Relaxed surfaces of ZrCoGe (Pnma)

Miller indices refer to the conventional cell with roughly a = 6.5 Å, b = 4.0 Å, c = 7.1 Å. A slab's termination, or an adsorbate's site, needn't be the most stable one. Unless it was free, the lattice is the bulk crystal's, which may come from another functional.

A (010) slab (8 Co, 8 Ge and 8 Zr atoms), relaxed in RPBE:
24
Lattice="6.6058 0 0 0 7.2859 0 0 0 20.9535" pbc="T T F"
Ge 1.942 0.609 7.262
Ge 5.245 3.034 7.262
Zr 3.29 5.228 7.588
Zr 6.593 5.701 7.588
Co 4.438 0.548 7.709
Co 1.135 3.095 7.709
Zr 6.567 1.445 9.287
Zr 3.264 2.198 9.287
Co 5.69 4.165 9.463
Co 2.387 6.764 9.463
Ge 1.505 4.462 9.6
Ge 4.808 6.467 9.6
Ge 1.798 0.819 11.353
Ge 5.101 2.824 11.353
Co 4.219 0.522 11.491
Co 0.916 3.121 11.491
Zr 3.341 5.088 11.667
Zr 0.038 5.841 11.667
Co 5.471 4.191 13.244
Co 2.168 6.738 13.244
Zr 0.013 1.585 13.366
Zr 3.316 2.058 13.366
Ge 1.361 4.252 13.691
Ge 4.664 6.677 13.691

A (010) slab with H added as an adsorbate (8 Co, 8 Ge, 1 H and 8 Zr atoms), relaxed in RPBE with the first 12 atoms held:
25
Lattice="6.6058 0 0 0 7.2859 0 0 0 20.9535" pbc="T T F"
Ge 1.942 0.609 6.012
Ge 5.245 3.034 6.012
Zr 3.29 5.228 6.338
Zr 6.593 5.701 6.338
Co 4.438 0.548 6.459
Co 1.135 3.095 6.459
Zr 6.567 1.445 8.037
Zr 3.264 2.198 8.037
Co 5.69 4.165 8.213
Co 2.387 6.764 8.213
Ge 1.505 4.462 8.35
Ge 4.808 6.467 8.35
Ge 1.795 0.821 10.082
Ge 5.108 2.823 10.11
Co 4.208 0.529 10.24
Co 0.931 3.124 10.253
Zr 3.343 5.099 10.429
Zr 0.053 5.845 10.399
Co 5.456 4.194 11.994
Co 2.205 6.861 12.036
Zr 0.035 1.568 12.137
Zr 3.292 2.086 12.127
Ge 1.353 4.308 12.424
Ge 4.684 6.687 12.408
H 1.807 0.894 13.132

A (010) slab with OH added as an adsorbate (8 Co, 8 Ge, 1 H, 1 O and 8 Zr atoms), relaxed in RPBE with the first 12 atoms held:
26
Lattice="6.6058 0 0 0 7.2859 0 0 0 20.9535" pbc="T T F"
Ge 1.942 0.609 6.012
Ge 5.245 3.034 6.012
Zr 3.29 5.228 6.338
Zr 6.593 5.701 6.338
Co 4.438 0.548 6.459
Co 1.135 3.095 6.459
Zr 6.567 1.445 8.037
Zr 3.264 2.198 8.037
Co 5.69 4.165 8.213
Co 2.387 6.764 8.213
Ge 1.505 4.462 8.35
Ge 4.808 6.467 8.35
Ge 1.813 0.84 10.094
Ge 5.124 2.808 10.107
Co 4.227 0.525 10.266
Co 0.966 3.148 10.312
Zr 0.059 5.885 10.326
Zr 3.357 5.084 10.421
Co 5.476 4.16 11.981
Co 2.296 6.77 11.979
Zr 3.305 2.087 12.149
Zr 0.021 1.547 12.153
Ge 1.305 4.448 12.41
Ge 4.752 6.64 12.402
O 1.748 1.137 13.47
H 1.791 0.954 14.421
